Relaxed structures: CdCl2 on SbI3

In the stack, the two sheets are strained by up to about 3% to share a cell.

The stack (Cd27Cl54I42Sb14), relaxed in r2SCAN+rVV10:
137
Lattice="19.7891 0 0 9.8946 17.1379 0 0 0 24.0513" pbc="T T F"
I 17.374 0.836 7.008
I 1.932 1.673 7.009
I 6.136 2.388 7.007
I 10.307 3.286 7.008
I 14.654 4.121 7.008
I 18.859 4.835 7.008
I 23.028 5.733 7.009
I 7.587 6.569 7.009
I 11.791 7.283 7.008
I 15.962 8.181 7.007
I 20.308 9.018 7.008
I 24.514 9.732 7.008
I 8.894 10.63 7.008
I 13.24 11.466 7.009
I 17.445 12.18 7.009
I 21.614 13.079 7.009
I 25.961 13.914 7.007
I 10.378 14.629 7.008
I 14.548 15.526 7.008
I 18.893 16.363 7.008
I 23.099 17.077 7.009
Sb 4.24 0.816 8.778
Sb 8.482 1.631 8.778
Sb 16.963 3.265 8.777
Sb 21.204 4.08 8.777
Sb 9.894 5.713 8.778
Sb 14.134 6.53 8.778
Sb 22.615 8.16 8.776
Sb 7.067 8.976 8.778
Sb 15.549 10.611 8.777
Sb 19.79 11.426 8.779
Sb 8.481 13.057 8.778
Sb 12.721 13.873 8.775
Sb 21.204 15.504 8.777
Sb 25.444 16.324 8.776
I 10.783 0.781 10.538
I 15.142 1.607 10.539
I 3.719 3.221 10.549
I 20.788 6.515 10.534
I 5.177 7.404 10.532
I 13.718 8.95 10.544
I 22.103 10.574 10.544
I 10.821 12.308 10.542
I 15.035 13.009 10.535
I 23.539 14.748 10.545
I 6.587 0.061 10.556
I 19.307 2.508 10.555
I 8.07 4.06 10.555
I 12.243 4.962 10.551
I 16.447 5.671 10.555
I 9.376 8.12 10.557
I 17.893 9.851 10.552
I 6.655 11.407 10.556
I 19.373 13.853 10.554
I 27.752 15.466 10.555
I 12.313 16.306 10.551
Cl 4.704 0.171 14.132
Cl 17.9 0.174 14.129
Cl 1.411 2.073 14.129
Cl 8.006 2.072 14.131
Cl 4.713 3.983 14.139
Cl 11.299 3.974 14.137
Cl 17.898 3.98 14.132
Cl 8.004 5.886 14.131
Cl 14.598 5.885 14.133
Cl 11.306 7.787 14.128
Cl 17.9 7.785 14.126
Cl 8.005 9.691 14.131
Cl 14.607 9.698 14.144
Cl 21.192 9.685 14.144
Cl 11.308 11.588 14.148
Cl 17.899 11.602 14.135
Cl 24.494 11.596 14.127
Cl 8.006 13.497 14.131
Cl 21.203 13.499 14.132
Cl 11.298 15.4 14.137
Cl 17.9 15.405 14.127
Cl 24.504 15.408 14.144
Cl 11.31 0.164 14.152
Cl 14.596 2.08 14.151
Cl 21.201 5.876 14.155
Cl 4.702 7.79 14.157
Cl 14.598 13.506 14.154
Cd 0.31 0.171 15.6
Cd 6.906 0.171 15.598
Cd 13.503 0.169 15.602
Cd 3.608 2.073 15.599
Cd 10.204 2.075 15.6
Cd 16.803 2.075 15.6
Cd 6.908 3.979 15.6
Cd 13.503 3.98 15.601
Cd 20.099 3.978 15.599
Cd 3.608 5.884 15.603
Cd 10.204 5.883 15.599
Cd 16.801 5.882 15.599
Cd 6.908 7.787 15.6
Cd 13.503 7.786 15.599
Cd 20.1 7.788 15.601
Cd 10.204 9.69 15.601
Cd 16.801 9.693 15.6
Cd 23.396 9.691 15.602
Cd 6.908 11.596 15.598
Cd 13.504 11.595 15.602
Cd 20.099 11.596 15.599
Cd 10.203 13.5 15.6
Cd 16.802 13.499 15.601
Cd 23.396 13.5 15.6
Cd 13.503 15.405 15.6
Cd 20.1 15.403 15.6
Cd 26.696 15.403 15.599
Cl 2.508 0.169 17.061
Cl 9.105 0.169 17.061
Cl 15.702 0.17 17.061
Cl 5.807 2.074 17.061
Cl 12.403 2.074 17.062
Cl 19 2.074 17.061
Cl 2.51 3.976 17.061
Cl 9.105 3.978 17.061
Cl 15.702 3.977 17.062
Cl 5.808 5.882 17.062
Cl 12.402 5.881 17.061
Cl 18.999 5.883 17.061
Cl 9.106 7.786 17.061
Cl 15.702 7.786 17.061
Cl 22.298 7.786 17.063
Cl 5.807 9.691 17.061
Cl 12.403 9.689 17.062
Cl 18.998 9.69 17.061
Cl 9.106 11.595 17.061
Cl 15.702 11.595 17.062
Cl 22.298 11.594 17.061
Cl 12.402 13.499 17.061
Cl 19 13.5 17.061
Cl 25.596 13.498 17.061
Cl 9.105 15.404 17.061
Cl 15.703 15.404 17.061
Cl 22.298 15.402 17.062
